Relaxed surfaces of LaNi2Al3 (Cmcm)

Miller indices refer to the conventional cell with roughly a = 10.2 Å, b = 7.8 Å, c = 5.1 Å. A slab's termination, or an adsorbate's site, needn't be the most stable one. Unless it was free, the lattice is the bulk crystal's, which may come from another functional.

A (100) slab (18 Al, 6 La and 12 Ni atoms), relaxed in r2SCAN with the first 12 atoms held:
36
Lattice="5.0974 0 0 0 7.7656 0 0 0 28.9279" pbc="T T F"
Ni 0 0 12.925
Ni 2.549 0 12.925
Al 3.823 2.152 12.932
Al 1.274 5.614 12.932
Al 1.274 1.731 13.968
Ni 0 3.883 13.974
Ni 2.549 3.883 13.974
Al 3.823 6.035 13.968
La 3.823 1.164 16.002
Al 1.274 3.4 16.002
Al 3.823 4.366 16.002
La 1.274 6.602 16.002
Al 1.274 1.802 7.863
Al 3.823 5.964 7.863
Ni 0 3.883 8.221
Ni 2.549 3.883 8.221
Al 3.823 1.974 8.58
Al 1.274 5.791 8.58
Ni 0 0 8.914
Ni 2.549 0 8.914
Al 3.823 0.523 10.901
La 1.274 2.705 10.872
La 3.823 5.06 10.872
Al 1.274 7.242 10.901
Al 1.274 1.71 18.007
Ni 0 3.883 18.049
Ni 2.549 3.883 18.049
Al 3.823 6.056 18.007
Ni 0 0 19.086
Ni 2.549 0 19.086
Al 3.823 2.152 19.088
Al 1.274 5.613 19.088
La 1.274 2.626 20.997
La 3.823 5.14 20.997
Al 3.823 0.577 21.17
Al 1.274 7.189 21.17

A (110) slab (12 Al, 4 La and 8 Ni atoms), relaxed in r2SCAN with the first 10 atoms held:
24
Lattice="5.0974 0 0 0 6.4142 0 0 0 27.2221" pbc="T T F"
Al 1.274 5.484 11.441
Al 1.274 2.855 11.538
Ni 0 0.977 12.285
Ni 2.549 0.977 12.285
La 3.823 4.131 13.221
Al 1.274 6.094 14.001
Al 3.823 0.759 14.293
La 1.274 2.722 15.073
Ni 0 5.876 16.01
Ni 2.549 5.876 16.01
Al 1.274 4.541 7.958
Al 3.823 5.361 8.116
La 1.274 1.143 8.82
Ni 2.558 4.138 9.877
Ni 5.089 4.138 9.877
Al 3.823 2.261 10.596
Al 3.823 6.077 10.656
Al 3.823 3.999 16.703
Al 3.823 1.325 16.864
Al 1.274 4.6 17.732
Al 1.274 0.782 17.761
Ni 2.567 2.721 18.302
Ni 5.079 2.721 18.302
La 3.823 5.74 19.279

A (310) slab (24 Al, 8 La and 16 Ni atoms), relaxed in r2SCAN with the first 19 atoms held:
48
Lattice="5.0974 0 0 0 12.7182 0 0 0 28.2014" pbc="T T F"
Al 3.823 2.492 11.835
Al 1.274 1.607 12.223
Al 3.823 8.809 12.419
Al 3.823 4.837 13.028
La 3.823 12.277 13.12
Ni 0 6.841 13.288
Ni 2.549 6.841 13.288
Ni 0 2.864 13.887
Ni 2.549 2.864 13.887
Al 1.274 4.867 14.147
La 1.274 10.146 14.055
Al 1.274 0.895 14.756
Al 3.823 8.098 14.952
Al 1.274 7.212 15.34
Al 3.823 1.697 15.536
Al 3.823 10.443 16.146
La 3.823 5.165 16.238
Ni 0 12.447 16.406
Ni 2.549 12.447 16.406
La 1.274 11.774 7.972
Al 1.274 2.34 8.597
Al 3.823 9.701 8.643
Al 1.274 8.72 9.091
Al 3.823 3.166 9.262
La 3.823 6.767 9.921
Al 3.823 11.917 9.938
Ni 2.563 1.204 10.206
Ni 5.084 1.204 10.206
Ni 0.003 9.987 10.806
Ni 2.546 9.987 10.806
La 1.274 4.531 10.977
Al 1.274 11.972 11.077
Al 1.274 7.983 11.609
Ni 2.576 8.488 16.994
Ni 5.07 8.488 16.994
La 1.274 2.968 17.273
Al 1.274 10.456 17.26
Al 1.274 6.757 18.015
Al 3.823 0.94 18.061
Al 1.274 12.659 18.549
Al 3.823 7.209 18.681
Ni 2.549 5.163 19.147
Ni 5.097 5.163 19.147
La 3.823 10.729 19.284
Al 3.823 3.285 19.67
Ni 0.04 1.383 19.951
Ni 2.509 1.383 19.951
Al 1.274 3.462 20.359

A (530) slab (42 Al, 14 La and 28 Ni atoms), relaxed in r2SCAN with the first 36 atoms held:
84
Lattice="5.0974 0 0 0 24.7284 0 0 0 28.8236" pbc="T T F"
Al 1.274 0.326 12.642
Al 3.823 3.655 12.607
Al 1.274 15.154 12.63
La 1.274 11.621 12.825
Ni 0 8.23 12.917
Ni 2.549 8.23 12.917
Ni 0 23.05 12.895
Ni 2.549 23.05 12.895
La 3.823 19.659 12.987
Al 1.274 2.897 13.206
Al 3.823 6.226 13.171
Al 3.823 16.127 13.183
Al 1.274 6.537 14.245
Al 3.823 9.866 14.21
Al 1.274 21.365 14.233
La 1.274 17.832 14.429
Ni 0 4.532 14.499
Ni 2.549 4.532 14.499
Ni 0 14.441 14.52
Ni 2.549 14.441 14.52
La 3.823 1.141 14.59
Al 1.274 9.107 14.809
Al 3.823 12.436 14.774
Al 3.823 22.337 14.786
Al 1.274 2.847 15.836
Al 1.274 12.747 15.848
Al 3.823 16.077 15.813
La 1.274 24.043 16.032
Ni 0 10.743 16.102
Ni 2.549 10.743 16.102
Ni 0 20.651 16.124
Ni 2.549 20.651 16.124
La 3.823 7.352 16.194
Al 3.823 3.819 16.389
Al 1.274 15.318 16.412
Al 3.823 18.647 16.377
Al 1.274 21.268 7.964
La 1.274 17.734 8.105
Ni 2.584 14.382 8.277
Ni 5.062 14.382 8.277
Al 3.823 22.088 8.336
Al 3.823 12.276 8.409
Al 1.274 12.604 9.008
Al 3.823 16.09 9.305
Al 1.274 2.858 9.594
La 1.274 24.049 9.552
Ni 2.552 20.509 9.773
Ni 5.094 20.509 9.773
Al 3.823 3.601 9.96
Ni 2.551 10.943 10.033
Ni 5.095 10.943 10.033
Al 1.274 15.254 10.022
Al 3.823 18.535 9.986
Al 1.274 9.074 10.984
Al 3.823 22.198 10.979
Al 1.274 18.857 11.103
La 1.274 5.587 11.182
La 3.823 13.484 11.296
Ni 2.554 16.868 11.315
Ni 5.092 16.868 11.315
Ni 2.555 1.985 11.352
Ni 5.091 1.985 11.352
Al 3.823 9.623 11.472
Al 1.274 21.466 11.586
Al 3.823 24.718 11.575
Al 3.823 22.233 17.417
Al 1.274 9.09 17.49
Al 1.274 18.98 17.49
Ni 2.552 16.998 17.567
Ni 5.094 16.998 17.567
Ni 2.55 2.111 17.684
Ni 5.096 2.111 17.684
La 1.274 5.454 17.714
La 3.823 13.628 17.729
Al 3.823 0.121 17.85
Al 3.823 10.112 17.948
Al 1.274 21.489 18.144
Al 1.274 0.468 19.013
Al 3.823 3.779 19.022
Ni 2.563 23.246 19.157
Ni 5.083 23.246 19.157
La 3.823 19.735 19.283
Al 1.274 2.934 19.703
La 3.823 0.902 20.772

A (100) slab (36 Al, 12 La and 24 Ni atoms), relaxed in r2SCAN:
72
Lattice="5.0974 0 0 0 15.5313 0 0 0 30.9563" pbc="T T F"
Al 1.274 11.079 7.821
Al 3.823 12.167 7.821
La 3.823 8.896 8.097
La 1.274 14.352 8.064
Al 1.274 1.816 9.815
Al 3.823 5.932 9.861
Al 1.274 9.536 9.918
Ni 0.001 11.64 9.913
Ni 2.548 11.64 9.913
Al 3.823 13.746 9.887
Ni 0.001 3.875 10.234
Ni 2.548 3.875 10.234
Al 3.823 1.935 10.556
Al 1.274 5.812 10.601
Ni 2.582 7.809 10.898
Ni 5.064 7.809 10.898
Ni 0.033 15.475 10.862
Ni 2.515 15.475 10.862
Al 3.823 9.975 11.009
Al 1.274 13.312 10.992
La 1.274 2.729 12.826
Al 3.823 0.504 12.868
La 3.823 5.063 12.901
Al 1.274 7.248 12.906
Al 1.274 15.07 12.93
Al 3.823 8.244 12.967
La 1.274 10.451 13.015
La 3.823 12.824 12.963
Al 3.823 2.174 14.879
Al 1.274 5.606 14.949
Ni 2.557 15.526 14.938
Ni 5.089 15.526 14.938
Ni 0.01 7.769 14.968
Ni 2.539 7.769 14.968
Al 3.823 9.897 15.035
Al 1.274 13.38 14.956
Al 1.274 1.751 15.921
Ni 2.558 3.879 15.988
Ni 5.088 3.879 15.988
Al 3.823 6.042 16.007
Ni 0.009 11.654 16.019
Ni 2.54 11.654 16.019
Al 3.823 13.799 16.001
Al 1.274 9.474 16.077
La 3.823 1.198 17.941
Al 1.274 3.405 17.989
Al 3.823 12.11 18.026
La 1.274 14.356 17.993
Al 3.823 4.401 18.05
La 1.274 6.586 18.055
La 3.823 8.919 18.13
Al 1.274 11.144 18.088
Al 1.274 1.673 19.947
Al 3.823 13.868 19.964
Ni 0.033 3.839 20.058
Ni 2.515 3.839 20.058
Ni 2.582 11.705 20.095
Ni 5.064 11.705 20.095
Al 3.823 5.836 20.356
Al 1.274 9.713 20.4
Ni 2.55 7.773 20.722
Ni 5.096 7.773 20.722
Ni 2.549 0.009 21.043
Ni 5.097 0.009 21.043
Al 3.823 2.112 21.038
Al 1.274 5.717 21.095
Al 3.823 9.833 21.141
Al 1.274 13.434 21.069
La 1.274 2.753 22.859
La 3.823 12.828 22.893
Al 3.823 0.57 23.135
Al 1.274 15.013 23.135

A (110) slab (24 Al, 8 La and 16 Ni atoms), relaxed in r2SCAN:
48
Lattice="5.0974 0 0 0 12.8284 0 0 0 28.2944" pbc="T T F"
Al 1.274 10.912 7.97
Al 3.823 11.751 8.122
La 1.274 1.174 8.847
La 1.274 7.484 8.98
Ni 2.557 10.523 9.891
Ni 5.089 10.523 9.891
Ni 0.018 4.136 9.997
Ni 2.531 4.136 9.997
Al 3.823 6.074 10.514
Al 3.823 2.256 10.573
Al 3.823 8.65 10.611
Al 3.823 12.479 10.649
Al 1.274 5.527 11.438
Al 1.274 11.913 11.403
Al 1.274 2.838 11.577
Al 1.274 9.262 11.61
Ni 0 0.957 12.27
Ni 2.549 0.957 12.27
Ni 2.557 7.372 12.305
Ni 5.089 7.372 12.305
La 3.823 4.171 13.196
La 3.823 10.558 13.227
Al 1.274 6.09 14.02
Al 1.274 12.5 13.983
Al 3.823 0.763 14.274
Al 3.823 7.181 14.311
La 1.274 2.682 15.098
La 1.274 9.123 15.067
Ni 0 5.896 16.024
Ni 2.548 5.896 16.024
Ni 0.008 12.309 15.989
Ni 2.541 12.309 15.989
Al 3.823 4.015 16.717
Al 3.823 10.419 16.685
Al 3.823 1.326 16.856
Al 3.823 7.768 16.892
Al 1.274 7.202 17.646
Al 1.274 4.597 17.721
Al 1.274 11.031 17.684
Al 1.274 0.779 17.78
Ni 2.567 2.717 18.298
Ni 5.079 2.717 18.298
Ni 0.008 9.158 18.403
Ni 2.54 9.158 18.403
La 3.823 12.197 19.315
La 3.823 5.679 19.447
Al 1.274 7.93 20.173
Al 3.823 8.769 20.325
